Relaxed structures from a DFT study of O at the Σ13 (510)[001] symmetric tilt grain boundary in fcc Cu

They can include metastable forms and reference structures, such as a clean host or a free molecule. Learned potentials proposed many of the starting structures, and made any amorphous part.

A bicrystal and its third vector (Cu204O), relaxed in r2SCAN:
205
Lattice="10.727 0 0 0 9.1162 -0.0084 0 -0.0224 24.4199" pbc="T T T"
Cu 2.686 0.596 0.003
Cu 6.262 0.595 -0.001
Cu 9.839 0.596 0.003
Cu 0.899 4.275 0.012
Cu 2.687 6.117 0.004
Cu 6.263 6.116 0
Cu 9.839 6.117 0.004
Cu 0.899 7.953 0.005
Cu 4.474 7.954 0.001
Cu 8.051 7.954 0.001
Cu 2.69 2.71 1.157
Cu 6.263 2.707 1.158
Cu 9.836 2.711 1.157
Cu 0.899 0.911 1.522
Cu 4.477 0.907 1.52
Cu 8.048 0.907 1.52
Cu 2.687 8.113 1.775
Cu 6.262 8.113 1.771
Cu 9.838 8.112 1.775
Cu 0.899 6.386 1.909
Cu 4.476 6.386 1.905
Cu 8.049 6.386 1.905
Cu 2.689 4.8 2.253
Cu 6.263 4.797 2.251
Cu 9.836 4.8 2.253
Cu 0.899 3.072 2.755
Cu 4.476 3.068 2.755
Cu 8.05 3.068 2.755
Cu 2.69 1.21 3.158
Cu 6.262 1.206 3.159
Cu 9.835 1.21 3.158
Cu 0.899 8.512 3.494
Cu 4.477 8.509 3.491
Cu 8.048 8.509 3.491
Cu 2.688 6.779 3.817
Cu 6.262 6.778 3.814
Cu 9.837 6.779 3.818
Cu 0.899 5.111 4.128
Cu 4.476 5.107 4.122
Cu 8.049 5.107 4.122
Cu 2.687 3.376 4.464
Cu 6.262 3.369 4.464
Cu 9.837 3.376 4.464
Cu 0.899 1.585 4.836
Cu 4.479 1.579 4.841
Cu 8.045 1.579 4.841
Cu 2.692 8.914 5.215
Cu 6.262 8.91 5.224
Cu 9.832 8.914 5.214
Cu 0.899 7.161 5.601
Cu 4.481 7.156 5.6
Cu 8.043 7.156 5.6
Cu 2.692 5.416 5.941
Cu 6.262 5.411 5.935
Cu 9.832 5.416 5.941
Cu 0.899 3.685 6.244
Cu 4.477 3.683 6.244
Cu 8.047 3.683 6.244
Cu 6.262 1.948 6.581
Cu 2.691 1.952 6.567
Cu 9.833 1.952 6.567
Cu 0.899 0.213 6.936
Cu 4.482 0.195 6.952
Cu 8.042 0.195 6.952
Cu 2.696 7.541 7.309
Cu 6.262 7.518 7.342
Cu 9.828 7.541 7.309
Cu 0.899 5.743 7.698
Cu 4.495 5.729 7.709
Cu 8.029 5.729 7.709
Cu 2.698 3.991 8.063
Cu 6.262 3.991 8.066
Cu 9.826 3.991 8.063
Cu 0.898 2.319 8.37
Cu 4.482 2.316 8.372
Cu 8.041 2.316 8.372
Cu 2.697 0.599 8.67
Cu 6.262 0.58 8.696
Cu 9.827 0.599 8.67
Cu 0.898 7.941 8.981
Cu 4.481 7.892 9.025
Cu 8.043 7.892 9.025
Cu 2.706 6.077 9.354
Cu 9.818 6.077 9.354
Cu 6.262 6.018 9.468
Cu 0.898 4.313 9.844
Cu 4.463 4.293 9.939
Cu 8.061 4.293 9.94
Cu 2.695 2.67 10.267
Cu 6.262 2.698 10.285
Cu 9.829 2.67 10.267
Cu 0.898 0.984 10.424
Cu 4.483 0.966 10.423
Cu 8.04 0.966 10.423
Cu 2.688 8.231 10.655
Cu 6.262 8.168 10.683
Cu 9.836 8.231 10.655
Cu 0.898 6.518 10.911
Cu 4.414 6.381 11.046
Cu 8.11 6.382 11.046
Cu 6.262 4.814 11.996
O 0.898 4.884 11.959
Cu 2.707 1.131 12.223
Cu 6.261 1.108 12.211
Cu 9.816 1.131 12.223
Cu 0.898 2.857 12.248
Cu 4.526 2.929 12.216
Cu 7.998 2.928 12.217
Cu 0.898 8.521 12.217
Cu 4.474 8.48 12.207
Cu 8.049 8.48 12.207
Cu 2.876 4.733 12.566
Cu 9.646 4.734 12.563
Cu 0.898 6.387 13.379
Cu 4.579 6.369 13.382
Cu 7.945 6.37 13.382
Cu 2.698 8.154 13.736
Cu 9.825 8.154 13.736
Cu 6.262 8.189 13.757
Cu 4.474 0.935 14.011
Cu 8.05 0.935 14.01
Cu 0.898 0.957 14.01
Cu 6.261 2.637 14.163
Cu 2.697 2.664 14.179
Cu 9.827 2.665 14.178
Cu 4.51 4.267 14.503
Cu 8.013 4.267 14.503
Cu 0.898 4.27 14.621
Cu 2.718 5.996 14.974
Cu 9.806 5.996 14.974
Cu 6.262 6.027 15.068
Cu 0.898 7.845 15.367
Cu 4.476 7.857 15.405
Cu 8.048 7.858 15.405
Cu 2.689 0.541 15.734
Cu 6.262 0.547 15.75
Cu 9.834 0.541 15.733
Cu 0.899 2.266 16.074
Cu 4.477 2.273 16.065
Cu 8.047 2.273 16.065
Cu 6.262 3.949 16.368
Cu 2.701 3.957 16.381
Cu 9.823 3.957 16.381
Cu 0.898 5.706 16.705
Cu 4.469 5.693 16.729
Cu 8.055 5.693 16.729
Cu 2.684 7.478 17.081
Cu 6.262 7.493 17.111
Cu 9.84 7.478 17.081
Cu 0.899 0.138 17.456
Cu 4.471 0.149 17.475
Cu 8.053 0.149 17.475
Cu 2.687 1.901 17.849
Cu 9.838 1.9 17.849
Cu 6.262 1.902 17.858
Cu 0.899 3.645 18.178
Cu 4.477 3.64 18.187
Cu 8.047 3.64 18.187
Cu 2.682 5.374 18.491
Cu 6.262 5.373 18.491
Cu 9.842 5.374 18.491
Cu 0.899 7.112 18.818
Cu 4.471 7.113 18.827
Cu 8.054 7.113 18.827
Cu 2.684 8.862 19.196
Cu 6.262 8.868 19.207
Cu 9.84 8.862 19.196
Cu 0.899 1.53 19.57
Cu 4.472 1.533 19.584
Cu 8.052 1.533 19.584
Cu 2.685 3.327 19.957
Cu 6.262 3.327 19.964
Cu 9.84 3.327 19.957
Cu 0.899 5.064 20.305
Cu 4.472 5.063 20.304
Cu 8.052 5.063 20.303
Cu 2.684 6.735 20.609
Cu 6.263 6.734 20.608
Cu 9.841 6.735 20.61
Cu 0.899 8.463 20.928
Cu 4.472 8.464 20.932
Cu 8.053 8.464 20.932
Cu 2.684 1.16 21.261
Cu 6.263 1.163 21.264
Cu 9.841 1.16 21.261
Cu 0.899 3.016 21.658
Cu 4.471 3.023 21.67
Cu 8.054 3.023 21.67
Cu 2.686 4.753 22.172
Cu 6.263 4.752 22.171
Cu 9.839 4.753 22.172
Cu 0.899 6.341 22.522
Cu 4.474 6.341 22.518
Cu 8.051 6.341 22.518
Cu 6.262 8.069 22.649
Cu 2.686 8.067 22.652
Cu 9.839 8.067 22.652
Cu 0.899 0.859 22.903
Cu 4.473 0.862 22.902
Cu 8.052 0.862 22.902
Cu 2.68 2.662 23.263
Cu 6.262 2.662 23.263
Cu 9.846 2.662 23.263
Cu 4.474 4.254 24.411
Cu 8.052 4.254 24.409
